Relaxed structures: I41md NbP(101) on Fm-3m Ag(111)

3 cells of NbP(101) on 8 of Ag(111), with [13-1] along [2-31]; the film is strained by +0.0% and −2.8% in the plane and +1.1% along its normal. The learned potential PET-MAD placed the film on the substrate, for up to three pairs of terminations. DFT then relaxed up to 6 Å on each side of the interface, with the rest of the substrate held and the rest of the film rigid, and the same atoms of each slab alone.

The interface (40 Ag, 24 Nb and 24 P atoms), relaxed in r2SCAN+rVV10:
88
Lattice="-1.4434 7.5003 0 -7.2172 -2.5001 0 0 0 38.4" pbc="T T F"
Ag -7.216 -0.834 7.469
Ag -4.329 -0.834 7.469
Ag -5.772 1.666 7.469
Ag -2.886 1.666 7.469
Ag -7.216 4.166 7.469
Ag -4.329 4.166 7.469
Ag -1.442 4.166 7.469
Ag -2.886 6.666 7.469
Ag -5.773 -0.004 9.828
Ag -2.886 -0.004 9.828
Ag -7.216 2.496 9.828
Ag -4.329 2.496 9.828
Ag -1.442 2.496 9.828
Ag -5.773 4.996 9.828
Ag -2.886 4.996 9.828
Ag -1.442 7.497 9.828
Ag -5.774 -1.667 12.178
Ag -7.217 0.833 12.178
Ag -4.33 0.833 12.178
Ag -1.443 0.833 12.178
Ag -5.774 3.333 12.178
Ag -2.887 3.333 12.178
Ag -4.33 5.834 12.178
Ag -1.443 5.834 12.178
Ag -7.184 -0.816 14.482
Ag -5.754 1.631 14.486
Ag -2.838 1.629 14.464
Ag -7.185 4.191 14.476
Ag -1.449 4.204 14.484
Ag -2.905 6.626 14.514
Ag -4.343 -0.831 14.6
Ag -4.313 4.181 14.554
Ag -0.018 0.014 16.716
Ag -4.261 2.443 16.719
Ag -7.178 2.525 16.724
Ag -1.369 2.592 16.763
Ag -2.859 -0.029 16.872
Ag -5.739 4.992 17.025
Ag -5.825 -0.127 17.242
Ag -2.93 4.873 17.235
P -4.176 1.058 18.904
P -2.676 6.857 18.903
P -7.002 2.761 19.109
Nb -1.82 1.734 19.365
Nb -4.68 3.454 19.413
Nb -7.567 5.119 19.409
Nb -3.394 -0.986 20.137
Nb -6.268 0.709 20.222
Nb -1.93 4.87 20.218
P -7.414 -1.251 21.203
P -3.054 2.898 21.203
P -5.952 4.584 21.227
P -4.618 0.2 22.026
P -3.197 6.045 22.023
P -7.513 1.878 22.065
Nb -2.286 0.93 22.583
Nb -5.164 2.594 22.576
Nb -8.067 4.269 22.576
Nb -6.735 -0.115 23.372
Nb -2.411 4.055 23.372
Nb -5.293 5.722 23.372
P -0.649 0.43 24.465
P -3.536 2.097 24.465
P -6.423 3.763 24.465
P -5.093 -0.595 25.247
P -0.762 3.572 25.247
P -3.649 5.238 25.247
Nb -2.758 0.113 25.813
Nb -5.645 1.78 25.813
Nb -1.314 5.947 25.813
Nb -7.198 -0.912 26.605
Nb -2.868 3.255 26.605
Nb -5.755 4.922 26.605
P -1.118 -0.38 27.672
P -4.005 1.287 27.672
P -6.892 2.954 27.672
P -5.559 -1.405 28.514
P -1.228 2.762 28.514
P -4.115 4.428 28.514
Nb -3.204 -0.658 29.064
Nb -6.091 1.009 29.064
Nb -1.761 5.176 29.064
Nb -0.478 0.724 29.715
Nb -3.365 2.39 29.715
Nb -6.252 4.057 29.715
P -4.409 0.602 30.935
P -7.296 2.268 30.935
P -2.965 6.435 30.935

The strained slab of I41md NbP(101) alone (24 Nb and 24 P atoms), relaxed in r2SCAN+rVV10:
48
Lattice="-1.4434 7.5003 0 -7.2172 -2.5001 0 0 0 25.6" pbc="T T F"
P -4.148 1.029 6.77
P -7.035 2.696 6.77
P -2.705 6.863 6.77
Nb -1.835 1.702 7.311
Nb -4.722 3.369 7.311
Nb -7.609 5.035 7.311
Nb -3.35 -0.922 8.098
Nb -6.237 0.744 8.098
Nb -1.907 4.911 8.098
P -7.378 -1.232 9.095
P -3.047 2.935 9.095
P -5.934 4.602 9.095
P -4.614 0.222 9.947
P -7.501 1.889 9.947
P -3.17 6.056 9.947
Nb -2.274 0.941 10.465
Nb -5.161 2.608 10.465
Nb -8.048 4.275 10.465
Nb -6.73 -0.109 11.263
Nb -2.4 4.057 11.263
Nb -5.287 5.724 11.263
P -0.641 0.435 12.359
P -3.528 2.102 12.359
P -6.415 3.769 12.359
P -5.084 -0.59 13.141
P -0.754 3.577 13.141
P -3.64 5.244 13.141
Nb -2.749 0.119 13.706
Nb -5.636 1.785 13.706
Nb -1.306 5.952 13.706
Nb -7.189 -0.906 14.499
Nb -2.859 3.26 14.499
Nb -5.746 4.927 14.499
P -1.109 -0.374 15.565
P -3.996 1.292 15.565
P -6.883 2.959 15.565
P -5.55 -1.4 16.407
P -1.219 2.767 16.407
P -4.106 4.434 16.407
Nb -3.196 -0.652 16.957
Nb -6.082 1.014 16.957
Nb -1.752 5.181 16.957
Nb -0.47 0.729 17.608
Nb -3.356 2.396 17.608
Nb -6.243 4.062 17.608
P -4.4 0.607 18.828
P -7.287 2.274 18.828
P -2.957 6.441 18.828

The interface (40 Ag, 24 Nb and 24 P atoms), relaxed in r2SCAN+rVV10:
88
Lattice="-1.4434 7.5003 0 -7.2172 -2.5001 0 0 0 36" pbc="T T F"
Ag -7.216 -0.834 6.537
Ag -4.329 -0.834 6.537
Ag -5.772 1.666 6.537
Ag -2.886 1.666 6.537
Ag -7.216 4.166 6.537
Ag -4.329 4.166 6.537
Ag -1.442 4.166 6.537
Ag -2.886 6.666 6.537
Ag -5.773 -0.004 8.896
Ag -2.886 -0.004 8.896
Ag -7.216 2.496 8.896
Ag -4.329 2.496 8.896
Ag -1.442 2.496 8.896
Ag -5.773 4.996 8.896
Ag -2.886 4.996 8.896
Ag -1.442 7.497 8.896
Ag -5.774 -1.667 11.246
Ag -7.217 0.833 11.246
Ag -4.33 0.833 11.246
Ag -1.443 0.833 11.246
Ag -5.774 3.333 11.246
Ag -2.887 3.333 11.246
Ag -4.33 5.834 11.246
Ag -1.443 5.834 11.246
Ag -2.84 1.712 13.511
Ag -2.816 6.644 13.507
Ag -4.361 -0.873 13.551
Ag -7.212 -0.81 13.632
Ag -5.734 1.646 13.576
Ag -7.161 4.145 13.601
Ag -1.406 4.14 13.645
Ag -4.293 4.218 13.588
Ag -2.857 0.011 15.632
Ag -4.236 2.569 15.824
Ag -7.141 -2.458 15.879
Ag -5.746 -0.043 16.011
Ag -7.137 2.439 15.95
Ag -5.689 5.037 16.043
Ag -2.834 5.014 15.992
Ag -1.432 2.473 16.251
P -5.446 1.78 17.861
P -1.203 5.991 17.87
P -2.584 0.129 17.956
P -7.087 -0.985 18.572
P -2.747 3.182 18.573
P -5.657 4.831 18.61
Nb -7.618 1.424 19.112
Nb -4.74 -0.264 19.151
Nb -3.307 5.571 19.168
Nb -1.953 1.234 19.997
Nb -4.848 2.882 19.974
Nb -7.741 4.552 19.98
P -3.093 -0.731 21.042
P -5.989 0.927 21.024
P -1.642 5.085 21.028
P -0.317 0.724 21.863
P -3.213 2.398 21.861
P -6.094 4.063 21.852
Nb -5.199 -1.052 22.387
Nb -0.869 3.11 22.387
Nb -3.754 4.782 22.386
Nb -2.437 0.399 23.19
Nb -5.323 2.066 23.19
Nb -8.21 3.732 23.19
P -6.449 0.11 24.281
P -2.119 4.277 24.281
P -5.006 5.943 24.281
P -0.824 -0.141 25.076
P -3.711 1.525 25.076
P -6.598 3.192 25.076
Nb -5.692 -1.909 25.588
Nb -1.362 2.257 25.588
Nb -4.249 3.924 25.588
Nb -2.911 -0.426 26.472
Nb -5.798 1.241 26.472
Nb -1.468 5.408 26.472
P -6.952 -0.76 27.409
P -2.621 3.407 27.409
P -5.508 5.073 27.409
P -4.149 0.765 28.457
P -7.036 2.432 28.457
P -2.706 6.598 28.457
Nb -1.77 1.548 28.795
Nb -4.657 3.215 28.795
Nb -7.544 4.882 28.795
Nb -6.363 0.269 29.465
Nb -2.032 4.436 29.465
Nb -4.919 6.103 29.465

The strained slab of I41md NbP(101) alone (24 Nb and 24 P atoms), relaxed in r2SCAN+rVV10:
48
Lattice="-1.4434 7.5003 0 -7.2172 -2.5001 0 0 0 25.6" pbc="T T F"
P -2.512 0.242 6.991
P -5.399 1.909 6.991
P -8.286 3.576 6.991
P -7.032 -0.92 7.783
P -2.702 3.247 7.783
P -5.589 4.914 7.783
Nb -4.669 -0.16 8.251
Nb -7.556 1.507 8.251
Nb -3.225 5.674 8.251
Nb -1.911 1.282 9.1
Nb -4.798 2.949 9.1
Nb -7.685 4.616 9.1
P -3.05 -0.69 10.161
P -5.937 0.976 10.161
P -1.607 5.143 10.161
P -0.282 0.77 11.007
P -3.169 2.437 11.007
P -6.056 4.104 11.007
Nb -5.156 -1.005 11.547
Nb -0.826 3.162 11.547
Nb -3.713 4.829 11.547
Nb -2.391 0.453 12.342
Nb -5.278 2.12 12.342
Nb -8.165 3.787 12.342
P -6.404 0.164 13.433
P -2.074 4.331 13.433
P -4.96 5.998 13.433
P -0.778 -0.087 14.228
P -3.665 1.58 14.228
P -6.552 3.246 14.228
Nb -5.647 -1.855 14.74
Nb -1.316 2.312 14.74
Nb -4.203 3.978 14.74
Nb -2.866 -0.371 15.624
Nb -5.753 1.295 15.624
Nb -1.422 5.462 15.624
P -6.906 -0.706 16.561
P -2.576 3.461 16.561
P -5.463 5.128 16.561
P -4.103 0.819 17.609
P -6.99 2.486 17.609
P -2.66 6.653 17.609
Nb -1.725 1.603 17.947
Nb -4.611 3.269 17.947
Nb -7.498 4.936 17.947
Nb -6.317 0.323 18.618
Nb -1.987 4.49 18.618
Nb -4.874 6.157 18.618
